Relaxed surfaces of Nd2Ir (Pnma)

Miller indices refer to the conventional cell with roughly a = 7.4 Å, b = 4.9 Å, c = 9.0 Å. A slab's termination, or an adsorbate's site, needn't be the most stable one. Unless it was free, the lattice is the bulk crystal's, which may come from another functional.

A (001) slab (4 Ir and 8 Nd atoms), relaxed in r2SCAN with the first 6 atoms held:
12
Lattice="4.8431 0 0 0 7.3518 0 0 0 22.9289" pbc="T T F"
Ir 1.211 5.463 9.928
Nd 1.211 1.019 10.022
Nd 3.632 3.667 10.667
Nd 3.632 7.343 12.262
Nd 1.211 4.695 12.907
Ir 1.211 1.787 13.001
Nd 1.211 3.513 7.779
Nd 3.632 6.426 8.351
Ir 3.632 1.91 8.632
Ir 3.632 5.586 14.297
Nd 3.632 2.75 14.578
Nd 1.211 7.189 15.15

A (001) slab (4 Ir and 8 Nd atoms), relaxed in r2SCAN with the first 6 atoms held:
12
Lattice="4.8431 0 0 0 7.3518 0 0 0 22.9289" pbc="T T F"
Nd 1.211 3.513 6.529
Nd 3.632 6.426 7.101
Ir 3.632 1.91 7.382
Ir 1.211 5.463 8.678
Nd 1.211 1.019 8.772
Nd 3.632 3.667 9.417
Nd 3.632 7.35 11.019
Nd 1.211 4.468 11.513
Ir 1.211 1.632 11.958
Ir 3.632 5.399 12.899
Nd 3.632 2.669 13.438
Nd 1.211 6.913 13.889

A (001) slab with H added as an adsorbate (1 H, 8 Ir and 16 Nd atoms), relaxed in r2SCAN with the first 12 atoms held:
25
Lattice="4.8431 7.3518 0 -4.8431 7.3518 0 0 0 22.9289" pbc="T T F"
Nd 1.211 3.513 6.529
Nd 1.211 10.865 6.529
Nd -1.211 6.426 7.101
Nd 3.632 6.426 7.101
Ir -1.211 1.91 7.382
Ir -1.211 9.262 7.382
Ir 1.211 5.463 8.678
Ir 1.211 12.815 8.678
Nd -3.632 8.37 8.772
Nd 1.211 8.37 8.772
Nd -1.211 3.667 9.417
Nd -1.211 11.019 9.417
Nd -1.211 7.333 10.984
Nd 3.633 7.321 11.022
Nd 1.211 4.467 11.506
Nd 1.21 11.818 11.506
Ir -3.641 8.975 11.941
Ir 1.22 8.975 11.941
Ir -1.211 5.398 12.885
Ir -1.211 12.749 12.964
Nd -1.211 2.673 13.42
Nd -1.211 10.011 13.396
Nd -3.571 6.93 13.885
Nd 1.15 6.93 13.885
H 3.632 6.299 14.412

A (001) slab with H added as an adsorbate (1 H, 8 Ir and 16 Nd atoms), relaxed in r2SCAN with the first 12 atoms held:
25
Lattice="4.8431 7.3518 0 -4.8431 7.3518 0 0 0 22.9289" pbc="T T F"
Nd 1.211 3.513 6.529
Nd 1.211 10.865 6.529
Nd -1.211 6.426 7.101
Nd 3.632 6.426 7.101
Ir -1.211 1.91 7.382
Ir -1.211 9.262 7.382
Ir 1.211 5.463 8.678
Ir 1.211 12.815 8.678
Nd -3.632 8.37 8.772
Nd 1.211 8.37 8.772
Nd -1.211 3.667 9.417
Nd -1.211 11.019 9.417
Nd -1.211 7.344 10.923
Nd 3.632 7.329 11.036
Nd 1.258 4.513 11.537
Nd 1.164 11.865 11.537
Ir -3.586 8.994 11.912
Ir 1.164 8.994 11.912
Ir -1.211 5.369 12.803
Ir -1.211 12.809 12.965
Nd -1.211 2.621 13.353
Nd -1.211 10.004 13.435
Nd -3.358 7.022 13.926
Nd 0.936 7.022 13.926
H -1.211 8.102 14.921

A (001) slab with CO added as an adsorbate (1 C, 8 Ir, 16 Nd and 1 O atoms), relaxed in r2SCAN with the first 12 atoms held:
26
Lattice="4.8431 7.3518 0 -4.8431 7.3518 0 0 0 22.9289" pbc="T T F"
Nd 1.211 3.513 6.529
Nd 1.211 10.865 6.529
Nd -1.211 6.426 7.101
Nd 3.632 6.426 7.101
Ir -1.211 1.91 7.382
Ir -1.211 9.262 7.382
Ir 1.211 5.463 8.678
Ir 1.211 12.815 8.678
Nd -3.632 8.37 8.772
Nd 1.211 8.37 8.772
Nd -1.211 3.667 9.417
Nd -1.211 11.019 9.417
Nd -1.211 7.33 10.969
Nd 3.632 7.301 10.979
Nd 1.165 4.512 11.533
Nd 1.257 11.864 11.533
Ir -3.63 8.994 11.891
Ir 1.209 8.994 11.891
Ir -1.211 5.438 12.947
Ir -1.211 12.751 13.003
Nd -1.211 10.016 13.372
Nd -1.211 2.57 13.465
Nd -3.423 7.096 13.946
Nd 1.001 7.096 13.946
C 3.632 6.613 14.394
O 3.632 7.767 14.903

A (001) slab with CO added as an adsorbate (1 C, 8 Ir, 16 Nd and 1 O atoms), relaxed in r2SCAN with the first 12 atoms held:
26
Lattice="4.8431 7.3518 0 -4.8431 7.3518 0 0 0 22.9289" pbc="T T F"
Nd 1.211 3.513 6.529
Nd 1.211 10.865 6.529
Nd -1.211 6.426 7.101
Nd 3.632 6.426 7.101
Ir -1.211 1.91 7.382
Ir -1.211 9.262 7.382
Ir 1.211 5.463 8.678
Ir 1.211 12.815 8.678
Nd -3.632 8.37 8.772
Nd 1.211 8.37 8.772
Nd -1.211 3.667 9.417
Nd -1.211 11.019 9.417
Nd -1.208 7.309 10.954
Nd 3.646 7.33 10.985
Nd 1.189 4.52 11.539
Nd 1.212 11.872 11.541
Ir 1.197 9.017 11.841
Ir -3.629 8.975 11.878
Ir -1.198 5.39 12.919
Ir 3.533 5.445 13.016
Nd -1.267 10.022 13.341
Nd -1.24 2.55 13.458
Nd -3.353 7.029 13.943
Nd 1.091 7.088 13.913
C 3.812 6.867 14.272
O 3.222 7.862 14.869

A (001) slab with CO added as an adsorbate (1 C, 8 Ir, 16 Nd and 1 O atoms), relaxed in r2SCAN with the first 12 atoms held:
26
Lattice="4.8431 7.3518 0 -4.8431 7.3518 0 0 0 22.9289" pbc="T T F"
Nd 1.211 3.513 6.529
Nd 1.211 10.865 6.529
Nd -1.211 6.426 7.101
Nd 3.632 6.426 7.101
Ir -1.211 1.91 7.382
Ir -1.211 9.262 7.382
Ir 1.211 5.463 8.678
Ir 1.211 12.815 8.678
Nd -3.632 8.37 8.772
Nd 1.211 8.37 8.772
Nd -1.211 3.667 9.417
Nd -1.211 11.019 9.417
Nd -1.23 7.484 11.067
Nd 3.633 7.564 11.082
Nd 1.199 12.013 11.493
Nd 1.221 4.719 11.587
Ir 1.123 1.863 11.777
Ir 1.16 9.164 11.974
Ir -1.28 5.614 13.011
Ir 3.666 5.612 12.996
C 1.25 2.297 13.6
Nd -1.402 2.91 13.625
Nd -1.014 10.268 13.622
Nd 1.167 7.118 13.954
Nd -3.741 6.99 14.063
O 0.705 2.011 14.743
